Relaxed structures: Fr5CuO2Po

In Fr5CuO2Po, every Po atom was replaced by S, Se or Te. Each began in the structure of Fr5CuO2Po, and the atoms and the lattice relaxed within its symmetry.

Fr5CuO2Po (P4/mmm), relaxed in LDA+U (VASP):
{"group": "P4/mmm", "cell": {"a": 5.927, "c": 9.431}, "sites": [["Cu", "1b", 0, 0, 0.5], ["Fr", "1a", 0, 0, 0], ["Fr", "4i", 0, 0.5, 0.2774], ["O", "2g", 0, 0, 0.3133], ["Po", "1c", 0.5, 0.5, 0]]}

Fr5CuO2Po (P4/mmm), relaxed in optPBE-vdW (VASP):
{"group": "P4/mmm", "cell": {"a": 6.177, "c": 9.831}, "sites": [["Cu", "1b", 0, 0, 0.5], ["Fr", "1a", 0, 0, 0], ["Fr", "4i", 0, 0.5, 0.279], ["O", "2g", 0, 0, 0.3141], ["Po", "1c", 0.5, 0.5, 0]]}

Fr5CuO2Po (P4/mmm), relaxed in r2SCAN+D3(BJ)-ATM (our DFT code):
{"group": "P4/mmm", "cell": {"a": 6.106, "c": 9.696}, "sites": [["Cu", "1b", 0, 0, 0.5], ["Fr", "1a", 0, 0, 0], ["Fr", "4i", 0, 0.5, 0.2795], ["O", "2g", 0, 0, 0.3156], ["Po", "1c", 0.5, 0.5, 0]]}

Fr5CuO2S (P4/mmm), relaxed in PBEsol (our DFT code):
{"group": "P4/mmm", "cell": {"a": 5.899, "c": 9.401}, "sites": [["Cu", "1b", 0, 0, 0.5], ["Fr", "1a", 0, 0, 0], ["Fr", "4i", 0, 0.5, 0.2595], ["O", "2g", 0, 0, 0.3104], ["S", "1c", 0.5, 0.5, 0]]}

Fr5CuO2S (P4/mmm), relaxed in optPBE-vdW (VASP):
{"group": "P4/mmm", "cell": {"a": 6.028, "c": 9.624}, "sites": [["Cu", "1b", 0, 0, 0.5], ["Fr", "1a", 0, 0, 0], ["Fr", "4i", 0, 0.5, 0.2624], ["O", "2g", 0, 0, 0.3107], ["S", "1c", 0.5, 0.5, 0]]}

Fr5CuO2S (P4/mmm), relaxed in r2SCAN+D3(BJ)-ATM (our DFT code):
{"group": "P4/mmm", "cell": {"a": 5.953, "c": 9.498}, "sites": [["Cu", "1b", 0, 0, 0.5], ["Fr", "1a", 0, 0, 0], ["Fr", "4i", 0, 0.5, 0.2624], ["O", "2g", 0, 0, 0.3123], ["S", "1c", 0.5, 0.5, 0]]}

Fr5CuO2Se (P4/mmm), relaxed in PBEsol (our DFT code):
{"group": "P4/mmm", "cell": {"a": 5.94, "c": 9.443}, "sites": [["Cu", "1b", 0, 0, 0.5], ["Fr", "1a", 0, 0, 0], ["Fr", "4i", 0, 0.5, 0.2646], ["O", "2g", 0, 0, 0.3112], ["Se", "1c", 0.5, 0.5, 0]]}

Fr5CuO2Se (P4/mmm), relaxed in optPBE-vdW (VASP):
{"group": "P4/mmm", "cell": {"a": 6.073, "c": 9.668}, "sites": [["Cu", "1b", 0, 0, 0.5], ["Fr", "1a", 0, 0, 0], ["Fr", "4i", 0, 0.5, 0.2672], ["O", "2g", 0, 0, 0.3114], ["Se", "1c", 0.5, 0.5, 0]]}

Fr5CuO2Se (P4/mmm), relaxed in r2SCAN+D3(BJ)-ATM (our DFT code):
{"group": "P4/mmm", "cell": {"a": 5.994, "c": 9.542}, "sites": [["Cu", "1b", 0, 0, 0.5], ["Fr", "1a", 0, 0, 0], ["Fr", "4i", 0, 0.5, 0.2672], ["O", "2g", 0, 0, 0.313], ["Se", "1c", 0.5, 0.5, 0]]}

Fr5CuO2Te (P4/mmm), relaxed in PBEsol (our DFT code):
{"group": "P4/mmm", "cell": {"a": 6.013, "c": 9.536}, "sites": [["Cu", "1b", 0, 0, 0.5], ["Fr", "1a", 0, 0, 0], ["Fr", "4i", 0, 0.5, 0.274], ["O", "2g", 0, 0, 0.3127], ["Te", "1c", 0.5, 0.5, 0]]}

Fr5CuO2Te (P4/mmm), relaxed in LDA+U (VASP):
{"group": "P4/mmm", "cell": {"a": 5.895, "c": 9.401}, "sites": [["Cu", "1b", 0, 0, 0.5], ["Fr", "1a", 0, 0, 0], ["Fr", "4i", 0, 0.5, 0.274], ["O", "2g", 0, 0, 0.3129], ["Te", "1c", 0.5, 0.5, 0]]}

Fr5CuO2Te (P4/mmm), relaxed in optPBE-vdW (VASP):
{"group": "P4/mmm", "cell": {"a": 6.146, "c": 9.781}, "sites": [["Cu", "1b", 0, 0, 0.5], ["Fr", "1a", 0, 0, 0], ["Fr", "4i", 0, 0.5, 0.2756], ["O", "2g", 0, 0, 0.3133], ["Te", "1c", 0.5, 0.5, 0]]}

Fr5CuO2Te (P4/mmm), relaxed in r2SCAN+D3(BJ)-ATM (our DFT code):
{"group": "P4/mmm", "cell": {"a": 6.074, "c": 9.65}, "sites": [["Cu", "1b", 0, 0, 0.5], ["Fr", "1a", 0, 0, 0], ["Fr", "4i", 0, 0.5, 0.2762], ["O", "2g", 0, 0, 0.3148], ["Te", "1c", 0.5, 0.5, 0]]}

Fr5CuO2Se (P4/mmm), held on the lattice of Fr5CuO2Po, relaxed in r2SCAN (our DFT code):
{"group": "P4/mmm", "cell": {"a": 6.145, "c": 9.743}, "sites": [["Cu", "1b", 0, 0, 0.5], ["Fr", "1a", 0, 0, 0], ["Fr", "4i", 0, 0.5, 0.267], ["O", "2g", 0, 0, 0.3157], ["Se", "1c", 0.5, 0.5, 0]]}

Fr5CuO2Se (P4/mmm), held on the lattice of Fr5CuO2Po, relaxed in PBEsol (our DFT code):
{"group": "P4/mmm", "cell": {"a": 6.046, "c": 9.584}, "sites": [["Cu", "1b", 0, 0, 0.5], ["Fr", "1a", 0, 0, 0], ["Fr", "4i", 0, 0.5, 0.2646], ["O", "2g", 0, 0, 0.3129], ["Se", "1c", 0.5, 0.5, 0]]}

Fr5CuO2Se (P4/mmm), held on the lattice of Fr5CuO2Po, relaxed in optPBE-vdW (VASP):
{"group": "P4/mmm", "cell": {"a": 6.177, "c": 9.824}, "sites": [["Cu", "1b", 0, 0, 0.5], ["Fr", "1a", 0, 0, 0], ["Fr", "4i", 0, 0.5, 0.2671], ["O", "2g", 0, 0, 0.3134], ["Se", "1c", 0.5, 0.5, 0]]}

Fr5CuO2Se (P4/mmm), held on the lattice of Fr5CuO2Po, relaxed in r2SCAN+D3(BJ)-ATM (our DFT code):
{"group": "P4/mmm", "cell": {"a": 6.105, "c": 9.697}, "sites": [["Cu", "1b", 0, 0, 0.5], ["Fr", "1a", 0, 0, 0], ["Fr", "4i", 0, 0.5, 0.2671], ["O", "2g", 0, 0, 0.3151], ["Se", "1c", 0.5, 0.5, 0]]}
